Relaxed structures from a DFT study of these cases:
- pentakis(dimethylamido)tantalum adsorbed on a full inhibitor layer of butanethiol (bound by BuSH → C4H9S* + ½ H2; 6.1 per nm²) on bare Cu(111)
- the reaction [C4H9S]* + Ta(NMe2)5 → NMe2* + [C4H9S]Ta(NMe2)4 (Ta(NMe2)5 = pentakis(dimethylamido)tantalum) at a full inhibitor layer of butanethiol (bound by BuSH → C4H9S* + ½ H2; 6.1 per nm²) on bare Cu(111)
- the reaction Ta(NMe2)5 → Ta(NMe2)4* + NMe2* (Ta(NMe2)5 = pentakis(dimethylamido)tantalum) at a full inhibitor layer of butanethiol (bound by BuSH → C4H9S* + ½ H2; 6.1 per nm²) on bare Cu(111)
- the reaction Ta(NMe2)5 → C10H29N5Ta* + H* (by C-H scission; Ta(NMe2)5 = pentakis(dimethylamido)tantalum) at a full inhibitor layer of butanethiol (bound by BuSH → C4H9S* + ½ H2; 6.1 per nm²) on bare Cu(111)
- pentakis(dimethylamido)tantalum adsorbed on a full inhibitor layer of butanethiol (bound by BuSH → C4H9S* + ½ H2; 6.1 per nm²), less one molecule per cell, on bare Cu(111)
- the reaction [C4H9S]* + Ta(NMe2)5 → NMe2* + [C4H9S]Ta(NMe2)4 (Ta(NMe2)5 = pentakis(dimethylamido)tantalum) at a full inhibitor layer of butanethiol (bound by BuSH → C4H9S* + ½ H2; 6.1 per nm²), less one molecule per cell, on bare Cu(111)
- the reaction Ta(NMe2)5 → Ta(NMe2)4* + NMe2* (Ta(NMe2)5 = pentakis(dimethylamido)tantalum) at a full inhibitor layer of butanethiol (bound by BuSH → C4H9S* + ½ H2; 6.1 per nm²), less one molecule per cell, on bare Cu(111)
- the reaction Ta(NMe2)5 → C10H29N5Ta* + H* (by C-H scission; Ta(NMe2)5 = pentakis(dimethylamido)tantalum) at a full inhibitor layer of butanethiol (bound by BuSH → C4H9S* + ½ H2; 6.1 per nm²), less one molecule per cell, on bare Cu(111)

They can include metastable forms and reference structures, such as a clean host or a free molecule. Learned potentials proposed many of the starting structures, and made any amorphous part.

A slab (C46Cu108H111N5S9Ta), relaxed in r2SCAN+rVV10 with the first 54 atoms held:
280
Lattice="13.0813 0 0 -6.5407 11.3288 0 0 0 35" pbc="T T F"
Cu 2.907 0 6
Cu 7.267 0 6
Cu 11.628 0 6
Cu 0.727 1.259 6
Cu 5.087 1.259 6
Cu 9.448 1.259 6
Cu -1.454 2.518 6
Cu 2.907 2.518 6
Cu 7.267 2.518 6
Cu 0.727 3.776 6
Cu 5.087 3.776 6
Cu 9.448 3.776 6
Cu -1.454 5.035 6
Cu 2.907 5.035 6
Cu 7.267 5.035 6
Cu -3.634 6.294 6
Cu 0.727 6.294 6
Cu 5.087 6.294 6
Cu -1.454 7.553 6
Cu 2.907 7.553 6
Cu 7.267 7.553 6
Cu -3.634 8.811 6
Cu 0.727 8.811 6
Cu 5.087 8.811 6
Cu -5.814 10.07 6
Cu -1.453 10.07 6
Cu 2.907 10.07 6
Cu 1.454 0 8.055
Cu 5.814 0 8.055
Cu 10.174 0 8.055
Cu -0.727 1.259 8.055
Cu 3.634 1.259 8.055
Cu 7.994 1.259 8.055
Cu 1.454 2.518 8.055
Cu 5.814 2.518 8.055
Cu 10.174 2.518 8.055
Cu -0.727 3.776 8.055
Cu 3.634 3.776 8.055
Cu 7.994 3.776 8.055
Cu -2.907 5.035 8.055
Cu 1.454 5.035 8.055
Cu 5.814 5.035 8.055
Cu -0.727 6.294 8.055
Cu 3.634 6.294 8.055
Cu 7.994 6.294 8.055
Cu -2.907 7.553 8.055
Cu 1.454 7.553 8.055
Cu 5.814 7.553 8.055
Cu -5.087 8.811 8.055
Cu -0.727 8.811 8.055
Cu 3.634 8.811 8.055
Cu -2.907 10.07 8.055
Cu 1.454 10.07 8.055
Cu 5.814 10.07 8.055
Cu 6.52 1.244 10.131
Cu 2.163 1.268 10.124
Cu 10.892 1.261 10.134
Cu -0.001 2.533 10.101
Cu 4.343 2.518 10.126
Cu 8.71 2.512 10.068
Cu 2.158 3.745 10.129
Cu -2.172 3.77 10.107
Cu 6.53 3.756 10.093
Cu 0 5.005 10.121
Cu 4.345 5.023 10.126
Cu 8.695 5.032 10.106
Cu -2.179 6.269 10.095
Cu 2.181 6.285 10.094
Cu 6.537 6.301 10.077
Cu 0.012 7.516 10.111
Cu 4.362 7.538 10.088
Cu 8.733 7.526 10.105
Cu -2.192 8.801 10.118
Cu 2.174 8.803 10.122
Cu 6.529 8.816 10.131
Cu -4.368 10.061 10.082
Cu 0.001 10.059 10.11
Cu 4.366 10.084 10.088
Cu -6.535 11.326 10.104
Cu -2.172 11.301 10.11
Cu 2.177 11.315 10.094
Cu 0.73 1.31 12.126
Cu 9.437 1.279 12.142
Cu -1.451 2.598 12.136
Cu 7.274 2.575 12.129
Cu 9.415 3.754 12.078
Cu 2.931 5.005 12.125
Cu 7.248 5.048 12.129
Cu 5.113 6.35 12.136
Cu -1.466 7.506 12.09
Cu 2.933 7.487 12.131
Cu 7.268 7.53 12.117
Cu -3.629 8.808 12.146
Cu 5.078 8.824 12.143
Cu 2.932 10.135 12.129
Cu -3.654 11.304 12.083
Cu 0.74 11.267 12.149
Cu 5.12 1.24 12.164
Cu 2.891 2.554 12.215
Cu 5.102 3.737 12.165
Cu -1.371 5.047 12.158
Cu 0.751 6.263 12.157
Cu 9.437 6.304 12.176
Cu 0.776 8.777 12.15
Cu -5.82 10.127 12.167
Cu -1.458 10.069 12.192
Cu 5.091 11.308 12.15
S 1.384 4.761 13.747
S -0.722 1.32 13.88
S 3.731 1.315 13.95
S 7.871 1.319 13.916
S -2.814 5.046 13.882
S 3.442 8.837 13.913
S -5.074 8.892 13.933
S -0.604 8.851 13.938
S 5.68 5.115 13.954
H 3.138 5.856 14.992
H 7.575 6.149 15.038
H 9.74 2.245 15.138
H 7.674 4.377 15.114
H 5.381 9.657 15.109
H 1.102 0.546 15.248
C 7.01 5.235 15.245
C 2.071 5.7 15.177
H 1.592 6.683 15.178
H 1.101 9.957 15.229
H -3.583 10.297 15.213
H 9.643 0.486 15.309
C 9.06 1.412 15.331
H 5.537 2.216 15.263
H 0.914 2.308 15.325
H -1.575 6.58 15.259
H 5.197 7.902 15.261
H -3.133 8.594 15.331
C 4.663 8.856 15.301
C 0.378 1.356 15.371
C 4.457 2.168 15.424
H 4.066 3.188 15.418
C -3.974 9.288 15.369
C 0.041 9.763 15.412
H -0.489 10.718 15.442
C -2.407 5.901 15.464
H -3.286 6.491 15.741
H -1.243 4.26 16.192
H 2.276 3.97 16.447
C -2.074 4.886 16.537
C 1.857 4.982 16.5
H 12.088 0.262 16.608
C -0.441 1.209 16.64
C 8.293 1.579 16.631
H 7.757 2.536 16.612
C 6.357 5.259 16.614
H 0.364 7.993 16.578
H 7.756 8.21 16.642
H 3.086 8.329 16.65
C 3.916 9.042 16.61
C -4.777 9.16 16.649
H 3.459 10.038 16.626
H 4.505 0.407 16.651
H 7.524 0.803 16.702
C 4.099 1.425 16.696
H 11.882 1.998 16.675
H 10.151 4.214 16.674
H 5.739 4.364 16.73
H 0.785 4.86 16.69
H 5.667 6.109 16.659
C -0.176 8.944 16.67
H -5.543 9.943 16.67
H 3.01 1.318 16.76
H -1.237 8.686 16.763
H 3.587 5.806 17.473
H 2.139 6.774 17.649
H 8.037 4.507 17.743
C 2.508 5.742 17.653
H -0.853 6.199 17.73
H 7.937 6.255 17.705
H 1.215 0.52 17.829
H 9.957 2.297 17.788
C 7.331 5.345 17.787
H 5.287 7.882 17.79
C 4.802 8.863 17.837
H 5.615 9.595 17.809
H 1.345 9.918 17.843
H 9.744 0.569 17.859
C 0.412 1.262 17.905
C 9.194 1.517 17.86
C 4.614 2.127 17.949
H 5.704 2.223 17.889
C -1.722 5.545 17.867
H -3.203 8.408 17.902
C -3.922 9.236 17.909
C 0.281 9.669 17.931
H -3.327 10.156 17.899
H 0.914 2.236 17.965
H 4.218 3.148 17.973
H -0.25 10.625 18.009
H -2.549 6.198 18.173
H -0.636 3.844 18.646
H 2.506 4.067 19.044
C -1.435 4.521 18.955
C 2.238 5.127 19.018
H 12.202 0.031 19.14
C 6.585 5.326 19.118
H 0.547 7.878 19.131
C 4.034 8.992 19.146
C -0.393 1.009 19.175
C 4.234 1.4 19.233
C 8.433 1.667 19.171
H 7.895 2.619 19.207
H 10.763 3.912 19.169
H 5.984 4.417 19.212
H 5.9 6.176 19.196
H 3.246 8.236 19.213
H 7.707 8.27 19.2
C 0.047 8.85 19.193
C -4.764 9.178 19.178
H -5.444 10.03 19.24
H 3.555 9.972 19.23
H 4.661 0.393 19.253
H 7.694 0.869 19.292
H 3.148 1.299 19.324
H 11.903 1.755 19.307
H 1.178 5.202 19.267
H -1.021 8.662 19.346
H 2.802 5.63 19.808
H -1.124 4.988 19.897
H 9.109 1.634 20.029
H 7.263 5.366 19.973
H 4.693 8.869 20.01
H 0.24 1.039 20.065
H 4.596 1.93 20.118
H -4.138 9.185 20.072
H 0.429 9.358 20.082
H 9.484 5.52 20.427
H -2.476 6.885 20.502
H 0.751 3.847 20.99
C -3.328 6.415 20.999
H 8.909 7.111 20.977
H -2.719 10.4 21.206
H 1.734 7.742 21.423
H 0.75 6.271 21.566
H -1.072 10.037 21.745
H 1.126 2.354 21.857
C 0.863 3.417 21.985
C 1.213 7.081 22.128
C -2.086 10.234 22.088
N -2.99 6.08 22.39
H 1.737 3.898 22.465
Cu -1.53 4.88 22.526
H -4.624 9.497 22.495
H 8.541 4.651 22.623
H -2.09 11.167 22.667
N -0.351 3.552 22.75
H 1.969 6.646 22.798
N 0.207 7.807 22.874
N -2.574 9.128 22.896
H 1.204 9.677 22.915
H 8.079 6.312 23.028
C 8.894 5.579 23.085
Ta -1.675 7.418 23.328
C -3.939 9.363 23.343
C 0.784 8.931 23.603
H -0.028 1.787 23.849
H -4.302 8.524 23.944
C -0.238 2.858 24.01
H -4.001 10.269 23.963
H 9.124 5.383 24.132
H 0.023 9.436 24.207
H 1.587 8.602 24.276
H -1.163 2.929 24.586
H 0.584 3.242 24.646
H -0.662 5.329 25.121
N -1.756 7.117 25.28
H -2.676 8.932 25.803
C -1.087 5.977 25.892
C -2.217 8.066 26.278
H -1.791 5.378 26.486
H -0.275 6.301 26.557
H -2.959 7.606 26.946
H -1.387 8.419 26.907

A slab (C46Cu108H111N5S9Ta, net moment 1 μB), relaxed in r2SCAN+rVV10 with the first 54 atoms held:
280
Lattice="13.0813 0 0 -6.5407 11.3288 0 0 0 35" pbc="T T F"
Cu 2.907 0 6
Cu 7.267 0 6
Cu 11.628 0 6
Cu 0.727 1.259 6
Cu 5.087 1.259 6
Cu 9.448 1.259 6
Cu -1.454 2.518 6
Cu 2.907 2.518 6
Cu 7.267 2.518 6
Cu 0.727 3.776 6
Cu 5.087 3.776 6
Cu 9.448 3.776 6
Cu -1.454 5.035 6
Cu 2.907 5.035 6
Cu 7.267 5.035 6
Cu -3.634 6.294 6
Cu 0.727 6.294 6
Cu 5.087 6.294 6
Cu -1.454 7.553 6
Cu 2.907 7.553 6
Cu 7.267 7.553 6
Cu -3.634 8.811 6
Cu 0.727 8.811 6
Cu 5.087 8.811 6
Cu -5.814 10.07 6
Cu -1.453 10.07 6
Cu 2.907 10.07 6
Cu 1.454 0 8.056
Cu 5.814 0 8.056
Cu 10.174 0 8.056
Cu -0.727 1.259 8.056
Cu 3.634 1.259 8.056
Cu 7.994 1.259 8.056
Cu 1.454 2.518 8.056
Cu 5.814 2.518 8.056
Cu 10.174 2.518 8.056
Cu -0.727 3.776 8.056
Cu 3.634 3.776 8.056
Cu 7.994 3.776 8.056
Cu -2.907 5.035 8.056
Cu 1.454 5.035 8.056
Cu 5.814 5.035 8.056
Cu -0.727 6.294 8.056
Cu 3.634 6.294 8.056
Cu 7.994 6.294 8.056
Cu -2.907 7.553 8.056
Cu 1.454 7.553 8.056
Cu 5.814 7.553 8.056
Cu -5.087 8.811 8.056
Cu -0.727 8.811 8.056
Cu 3.634 8.811 8.056
Cu -2.907 10.07 8.056
Cu 1.454 10.07 8.056
Cu 5.814 10.07 8.056
Cu 6.514 1.244 10.137
Cu 10.891 1.253 10.134
Cu 0.007 2.526 10.094
Cu 4.325 2.522 10.124
Cu 8.711 2.51 10.089
Cu 2.153 3.76 10.092
Cu 6.537 3.75 10.097
Cu 10.907 3.754 10.084
Cu -0.016 5 10.134
Cu 4.37 5.028 10.098
Cu 8.709 5.024 10.122
Cu -2.172 6.287 10.093
Cu 2.17 6.292 10.085
Cu 6.549 6.299 10.089
Cu 0.012 7.502 10.114
Cu 4.359 7.538 10.088
Cu 8.727 7.533 10.094
Cu -2.184 8.794 10.136
Cu 2.168 8.804 10.128
Cu 6.531 8.806 10.135
Cu -4.359 10.073 10.09
Cu -0.001 10.057 10.098
Cu 4.362 10.077 10.098
Cu -2.183 11.305 10.093
Cu 2.177 11.31 10.096
Cu 6.543 11.321 10.098
Cu 2.167 1.267 10.153
Cu 9.448 1.241 12.146
Cu 0.712 1.283 12.132
Cu 5.074 1.26 12.143
Cu -1.423 2.579 12.109
Cu 5.096 3.713 12.144
Cu 9.46 3.706 12.12
Cu -1.468 5.025 12.13
Cu 7.289 5.026 12.139
Cu 2.975 5.055 12.055
Cu -3.619 6.349 12.139
Cu 5.112 6.348 12.124
Cu 2.901 7.491 12.135
Cu -3.619 8.816 12.142
Cu 0.734 8.756 12.147
Cu 5.092 8.812 12.144
Cu -5.807 10.118 12.143
Cu -1.452 10.107 12.149
Cu 2.91 10.1 12.146
Cu -3.641 11.303 12.144
Cu 7.275 2.543 12.151
Cu 2.794 2.659 12.231
Cu 0.747 6.186 12.193
Cu -1.416 7.476 12.152
Cu 7.282 7.508 12.15
Cu 0.727 11.254 12.15
Cu 5.09 11.282 12.16
S 1.463 4.464 13.599
S 3.615 1.238 13.905
S 7.943 1.228 13.924
S 12.305 1.289 13.888
S 5.776 5.029 13.885
S 10.043 5.004 13.89
S -0.776 8.786 13.92
S 3.568 8.778 13.913
S 7.953 8.816 13.918
H 2.88 5.891 14.955
C 2.409 4.916 15.118
H 0.928 0.221 15.209
H -1.226 4.089 15.183
H 3.21 4.173 15.178
H -1.197 5.863 15.174
H -3.316 7.929 15.236
H 1.049 7.91 15.236
H 5.366 7.861 15.229
H 5.392 9.631 15.235
H 5.301 0.224 15.285
H 9.722 0.331 15.277
C 0.363 1.148 15.34
H 1.062 1.985 15.267
H 5.432 1.987 15.288
H 9.742 2.101 15.264
H 7.494 4.113 15.304
C -1.84 4.987 15.292
C 4.747 8.755 15.342
H -3.345 9.698 15.268
H 0.999 9.675 15.28
C 4.732 1.153 15.378
C 9.098 1.224 15.373
C 6.843 4.986 15.397
H 7.466 5.884 15.366
C -3.963 8.801 15.357
C 0.388 8.772 15.359
H 0.98 3.986 16.436
C 1.572 4.908 16.385
H 0.851 5.733 16.361
C -0.428 1.165 16.635
H 5.329 4.029 16.569
H 9.781 4.16 16.632
C 5.956 4.928 16.625
C -2.606 5.009 16.601
H 5.261 5.776 16.608
H -3.234 5.909 16.639
C 3.973 8.76 16.646
H 11.96 0.316 16.65
H 3.199 0.392 16.672
H 7.65 0.374 16.714
C 3.924 1.213 16.659
C 8.315 1.245 16.673
H -1.054 2.065 16.668
H 3.331 2.136 16.67
H 7.659 2.124 16.687
H -1.033 7.825 16.66
H 3.287 7.906 16.66
H 7.73 7.856 16.697
C -0.391 8.715 16.659
C -4.742 8.767 16.659
H -5.451 9.603 16.679
H -1.07 9.574 16.715
H 3.339 9.654 16.69
H 3.176 4.192 17.613
C 2.452 5.014 17.628
H 3.051 5.931 17.571
H 1.11 0.232 17.812
H 1.153 1.977 17.848
H -1.096 4.054 17.805
C -1.694 4.972 17.819
H -0.976 5.797 17.759
H 1.197 7.835 17.81
H 5.513 7.822 17.822
H -3.226 9.741 17.836
H 5.389 0.231 17.896
H 9.878 0.386 17.881
C 0.47 1.12 17.868
C 4.796 1.153 17.91
C 9.219 1.262 17.903
H 5.524 1.972 17.883
H 9.884 2.132 17.853
C 6.716 4.923 17.948
H -3.133 7.997 17.865
C 0.519 8.693 17.882
C 4.876 8.712 17.875
C -3.839 8.834 17.887
H 1.16 9.582 17.873
H 5.559 9.569 17.857
H 7.413 4.076 17.968
H 7.338 5.824 18.022
C 1.685 4.983 18.942
H 1.084 4.074 19.03
H 1.004 5.833 19.033
H 5.118 3.961 19.055
C 5.758 4.843 19.132
C -2.474 5.068 19.117
H -3.047 5.999 19.148
H 12.087 0.26 19.223
C -0.307 1.11 19.178
C 3.983 1.224 19.196
C 8.444 1.285 19.215
H 3.389 2.143 19.238
H 9.898 4.239 19.215
H 5.103 5.719 19.163
H -0.876 7.732 19.245
H 3.421 7.845 19.235
C -0.25 8.628 19.196
C 4.09 8.709 19.18
C -4.621 8.817 19.195
H 3.285 0.385 19.269
H 7.81 0.398 19.314
H -0.903 2.019 19.309
H 7.789 2.16 19.271
H 7.865 7.903 19.285
H -0.909 9.494 19.312
H 3.471 9.607 19.269
H -5.312 9.663 19.254
H 2.365 5.011 19.798
H 0.366 1.038 20.035
H -1.821 5.037 19.994
H 4.754 8.675 20.047
H 4.627 1.203 20.079
H 9.119 1.319 20.074
H 6.283 4.786 20.086
H 0.429 8.606 20.051
H -3.954 8.871 20.059
H 8.26 5.42 20.612
H -3.864 6.724 21.315
H 0.676 3.039 21.394
H 0.004 4.674 21.379
C 8.41 6.016 21.518
H 7.493 6.583 21.722
C 0.078 3.761 21.974
H -1.087 6.689 21.994
H 7.39 3.615 22.214
N -1.225 3.226 22.28
H -0.716 8.396 22.316
H -0.556 1.233 22.41
Cu 10.389 4.238 22.478
N 8.758 5.173 22.667
C -0.764 7.393 22.764
H 7.714 9.052 22.801
H 0.67 4.001 22.878
C -1.099 1.986 23.007
C 7.625 4.31 23.029
H 0.256 7.118 23.069
H -3.619 9.111 23.103
H 11.002 1.57 23.249
H 6.728 4.909 23.231
C -4.593 8.995 23.58
H 7.869 3.727 23.918
N -1.683 7.363 23.879
H -0.536 2.091 23.956
Ta -3.316 6.272 24.15
H 6.314 7.643 24.271
N 8.43 7.738 24.31
H -4.75 9.847 24.256
H -1.282 9.325 24.571
H -1.696 3.868 24.931
C -1.293 8.286 24.932
C 7.153 7.574 24.978
H -0.291 8.056 25.32
H 7.095 6.599 25.47
H 6.998 8.348 25.744
N 10.01 5.197 25.802
H -1.996 8.237 25.769
C -2.128 4.093 25.909
H 10.456 3.183 26.277
H -1.312 4.332 26.606
H 8.849 6.453 27.025
C 9.504 5.583 27.106
H 8.932 4.767 27.569
H -2.759 5.838 27.795

A slab (C42Cu108H102N5S8Ta), relaxed in r2SCAN+rVV10 with the first 54 atoms held:
266
Lattice="13.0813 0 0 -6.5407 11.3288 0 0 0 32.5" pbc="T T F"
Cu 2.907 0 6
Cu 7.267 0 6
Cu 11.628 0 6
Cu 0.727 1.259 6
Cu 5.087 1.259 6
Cu 9.448 1.259 6
Cu -1.454 2.518 6
Cu 2.907 2.518 6
Cu 7.267 2.518 6
Cu 0.727 3.776 6
Cu 5.087 3.776 6
Cu 9.448 3.776 6
Cu -1.454 5.035 6
Cu 2.907 5.035 6
Cu 7.267 5.035 6
Cu -3.634 6.294 6
Cu 0.727 6.294 6
Cu 5.087 6.294 6
Cu -1.454 7.553 6
Cu 2.907 7.553 6
Cu 7.267 7.553 6
Cu -3.634 8.811 6
Cu 0.727 8.811 6
Cu 5.087 8.811 6
Cu -5.814 10.07 6
Cu -1.453 10.07 6
Cu 2.907 10.07 6
Cu 1.454 0 8.056
Cu 5.814 0 8.056
Cu 10.174 0 8.056
Cu -0.727 1.259 8.056
Cu 3.634 1.259 8.056
Cu 7.994 1.259 8.056
Cu 1.454 2.518 8.056
Cu 5.814 2.518 8.056
Cu 10.174 2.518 8.056
Cu -0.727 3.776 8.056
Cu 3.634 3.776 8.056
Cu 7.994 3.776 8.056
Cu -2.907 5.035 8.056
Cu 1.454 5.035 8.056
Cu 5.814 5.035 8.056
Cu -0.727 6.294 8.056
Cu 3.634 6.294 8.056
Cu 7.994 6.294 8.056
Cu -2.907 7.553 8.056
Cu 1.454 7.553 8.056
Cu 5.814 7.553 8.056
Cu -5.087 8.811 8.056
Cu -0.727 8.811 8.056
Cu 3.634 8.811 8.056
Cu -2.907 10.07 8.056
Cu 1.454 10.07 8.056
Cu 5.814 10.07 8.056
Cu 2.172 1.248 10.139
Cu 6.529 1.244 10.132
Cu 10.886 1.243 10.137
Cu -0.008 2.502 10.072
Cu 4.358 2.524 10.118
Cu 8.719 2.522 10.103
Cu 2.187 3.748 10.092
Cu 6.521 3.745 10.106
Cu 10.892 3.745 10.092
Cu -0.032 5.024 10.076
Cu 4.357 5.025 10.104
Cu 8.722 5.025 10.103
Cu -2.192 6.304 10.092
Cu 2.186 6.3 10.091
Cu 6.519 6.304 10.106
Cu -0.008 7.545 10.076
Cu 4.358 7.523 10.12
Cu 8.719 7.527 10.107
Cu -2.194 8.807 10.139
Cu 2.169 8.801 10.141
Cu 6.529 8.805 10.136
Cu -4.361 10.063 10.094
Cu 0.001 10.062 10.103
Cu 4.363 10.063 10.096
Cu -2.176 11.315 10.097
Cu 2.182 11.313 10.093
Cu 6.544 11.312 10.102
Cu 5.094 1.281 12.148
Cu 9.45 1.266 12.149
Cu -1.435 2.565 12.141
Cu 0.725 3.801 12.08
Cu -1.445 5.027 12.09
Cu 2.862 5.027 12.099
Cu 7.284 5.027 12.059
Cu 0.726 6.251 12.08
Cu -1.434 7.488 12.144
Cu -5.808 10.118 12.143
Cu 2.91 10.113 12.133
Cu -3.631 11.267 12.133
Cu 0.736 11.26 12.136
Cu 0.728 1.287 12.153
Cu 2.873 2.6 12.19
Cu 7.271 2.584 12.154
Cu 5.087 3.783 12.213
Cu 9.473 3.756 12.18
Cu -3.608 6.296 12.188
Cu 5.087 6.269 12.216
Cu 2.871 7.453 12.191
Cu 7.267 7.47 12.157
Cu -3.629 8.788 12.155
Cu 0.722 8.765 12.163
Cu 5.09 8.772 12.151
Cu -1.445 10.118 12.154
Cu 5.093 11.26 12.151
S 3.57 1.248 13.884
S 12.283 1.245 13.91
S 7.893 1.254 13.895
S -0.823 8.81 13.926
S 3.559 8.801 13.889
S 7.913 8.792 13.902
S 10.064 5.013 14.032
S 5.033 5.023 14.132
H -0.857 4.1 14.642
H 7.228 4.131 14.619
H -0.819 5.873 14.582
H 7.231 5.901 14.624
C -1.393 5.009 14.93
C 6.681 5.016 14.96
H 1.035 0.427 15.245
H 9.755 0.536 15.243
H 1.007 9.669 15.239
H 5.409 0.6 15.288
C 9.032 1.349 15.349
H 0.905 2.189 15.33
H 9.567 2.3 15.26
H 5.148 2.358 15.297
H 5.156 7.688 15.279
H -3.522 7.753 15.305
H 0.905 7.908 15.341
H 5.401 9.447 15.289
H -3.335 9.516 15.284
C 0.336 1.257 15.376
C 4.654 1.385 15.376
C -4.059 8.703 15.382
C 4.654 8.655 15.371
C 0.321 8.831 15.385
C -1.58 5.074 16.433
C 6.588 5.013 16.476
H 12.031 0.194 16.611
H 3.309 0.293 16.64
C -0.481 1.132 16.648
C 8.242 1.25 16.639
C 3.835 1.256 16.645
C 3.841 8.762 16.647
H 7.698 0.297 16.659
H 11.858 1.936 16.687
H 3.058 2.029 16.663
H 7.479 2.036 16.668
H 8.543 4.16 16.683
H 8.528 5.897 16.68
H -2.173 5.957 16.697
H 0.336 5.988 16.746
H 3.066 7.987 16.655
H 7.442 8.023 16.672
H -1.224 8.152 16.715
C -4.872 8.806 16.659
C -0.478 8.953 16.67
H 3.313 9.724 16.663
H -5.412 9.76 16.668
H -1.044 9.893 16.652
H 6.035 4.13 16.82
H -2.148 4.203 16.783
H 6.021 5.887 16.82
H 0.356 4.244 16.879
C 7.994 5.025 17.07
C -0.229 5.135 17.138
H 1.165 0.407 17.831
H 9.932 0.605 17.805
H 1.198 9.648 17.831
H 5.504 0.627 17.852
C 0.37 1.156 17.914
C 4.69 1.359 17.905
C 9.136 1.354 17.87
H 5.172 2.343 17.939
H 9.638 2.33 17.87
H -3.514 7.713 17.92
H 5.2 7.656 17.897
C 4.707 8.635 17.897
C -4.005 8.694 17.91
C 0.399 8.904 17.918
H -3.198 9.433 17.86
H 5.513 9.376 17.853
H 0.877 2.124 17.999
H 0.902 7.932 17.967
C 8.03 5.029 18.588
C -0.366 5.252 18.647
H -0.968 6.124 18.916
H 7.538 4.145 18.999
H 9.059 5.041 18.96
H 7.52 5.906 18.993
H -0.857 4.37 19.069
H 0.606 5.356 19.133
H 5.558 11.266 19.096
H 3.385 0.16 19.157
H 7.914 0.176 19.22
C -0.455 0.892 19.167
C 3.878 1.136 19.174
C 8.364 1.171 19.168
H 7.551 1.898 19.247
C 3.915 8.808 19.186
C -4.798 8.885 19.197
C -0.386 9.143 19.202
H 3.431 9.789 19.223
H -0.843 10.136 19.208
H 11.874 1.671 19.317
H 3.099 1.896 19.284
H 3.13 8.052 19.268
H 7.453 8.177 19.256
H -1.191 8.413 19.313
H -5.222 9.891 19.254
H 4.273 4.45 19.569
H 9.008 1.292 20.042
H 0.171 0.856 20.061
H 4.506 1.17 20.068
H -4.17 8.739 20.078
H 4.558 8.72 20.065
H 0.257 9.068 20.082
H 5.442 3.319 20.276
C 4.94 4.275 20.432
H 5.699 5.071 20.408
H 0.659 3.006 20.631
H 2.085 4.053 20.566
H 3.056 5.972 21.143
C 1.292 3.688 21.216
H 6.771 0.862 21.281
H 2.115 0.556 21.396
H 0.653 4.54 21.497
H 7.345 3.118 21.728
N 4.227 4.28 21.684
H -3.324 10.528 21.682
C 3.694 5.599 21.96
H 5.408 0.085 22.099
H 4.509 6.328 22.086
C 6.22 0.796 22.229
C -3.971 11.272 22.176
N 1.842 3.028 22.379
H 0.195 1.694 22.536
N 5.714 2.093 22.631
C 6.819 3.037 22.692
H -4.769 10.71 22.685
Ta 3.79 2.728 22.92
H 3.095 5.6 22.872
H 6.923 0.392 22.974
H 6.469 4.031 22.971
N 3.307 0.766 23.102
C 0.763 2.419 23.139
H 7.563 2.712 23.433
H 0.047 3.185 23.473
H -2.092 10.465 23.852
H 1.147 1.902 24.019
C -2.713 11.306 24.199
H 1.958 4.383 24.674
N 3.844 3.459 24.76
H -3.534 10.876 24.792
H 4.441 0.587 24.865
H 5.742 2.689 25.23
C 2.791 4.257 25.364
H 3.164 5.252 25.643
C 4.955 3.29 25.681
H 5.381 4.262 25.966
H 2.413 3.78 26.278
H 4.625 2.793 26.604
